Relaxed crystal structures

Ba2Ag2NiO2S2 (I4/mmm), relaxed in r2SCAN:
{"group": "I4/mmm", "cell": {"a": 4.157, "c": 19.447}, "sites": [["Ag", "4d", 0, 0.5, 0.25], ["Ba", "4e", 0, 0, 0.4108], ["Ni", "2a", 0, 0, 0], ["O", "4c", 0, 0.5, 0], ["S", "4e", 0, 0, 0.163]]}

Ba2AgRuO5 (P4/mmm), relaxed in r2SCAN:
{"group": "P4/mmm", "cell": {"a": 5.992, "c": 3.826}, "sites": [["Ag", "1a", 0, 0, 0], ["Ba", "2e", 0, 0.5, 0.5], ["Ru", "1c", 0.5, 0.5, 0], ["O", "1d", 0.5, 0.5, 0.5], ["O", "4j", 0.2667, 0.2667, 0]]}

BaAgPdRuO5 (Pmmm), relaxed in r2SCAN:
{"group": "Pmmm", "cell": {"a": 5.597, "b": 5.585, "c": 3.897}, "sites": [["Ru", "1a", 0, 0, 0], ["Pd", "1f", 0.5, 0.5, 0], ["Ba", "1d", 0.5, 0, 0.5], ["Ag", "1g", 0, 0.5, 0.5], ["O", "1c", 0, 0, 0.5], ["O", "4y", 0.2478, 0.2452, 0]]}

BaAgTiRuO6 (F-43m), relaxed in HSE06:
{"group": "F-43m", "cell": {"a": 7.82}, "sites": [["Ru", "4a", 0, 0, 0], ["Ti", "4b", 0.5, 0.5, 0.5], ["Ba", "4c", 0.25, 0.25, 0.25], ["Ag", "4d", 0.75, 0.75, 0.75], ["O", "24f", 0.2486, 0, 0]]}

BaSrAgRuO5 (Pmmm), relaxed in r2SCAN:
{"group": "Pmmm", "cell": {"a": 3.759, "b": 5.851, "c": 6.035}, "sites": [["Ag", "1a", 0, 0, 0], ["Ba", "1f", 0.5, 0.5, 0], ["Sr", "1d", 0.5, 0, 0.5], ["Ru", "1g", 0, 0.5, 0.5], ["O", "1h", 0.5, 0.5, 0.5], ["O", "4u", 0, 0.2579, 0.2724]]}

Ba2AgFeO5 (P4/mmm), relaxed in r2SCAN:
{"group": "P4/mmm", "cell": {"a": 5.797, "c": 3.828}, "sites": [["Ag", "1a", 0, 0, 0], ["Ba", "2e", 0, 0.5, 0.5], ["Fe", "1c", 0.5, 0.5, 0], ["O", "1d", 0.5, 0.5, 0.5], ["O", "4j", 0.2582, 0.2582, 0]]}

Ba2AgFeO4 (P4/mmm), relaxed in r2SCAN:
{"group": "P4/mmm", "cell": {"a": 3.983, "c": 8.44}, "sites": [["Ag", "1a", 0, 0, 0], ["Ba", "2h", 0.5, 0.5, 0.2786], ["Fe", "1b", 0, 0, 0.5], ["O", "2e", 0, 0.5, 0.5], ["O", "2g", 0, 0, 0.2409]]}
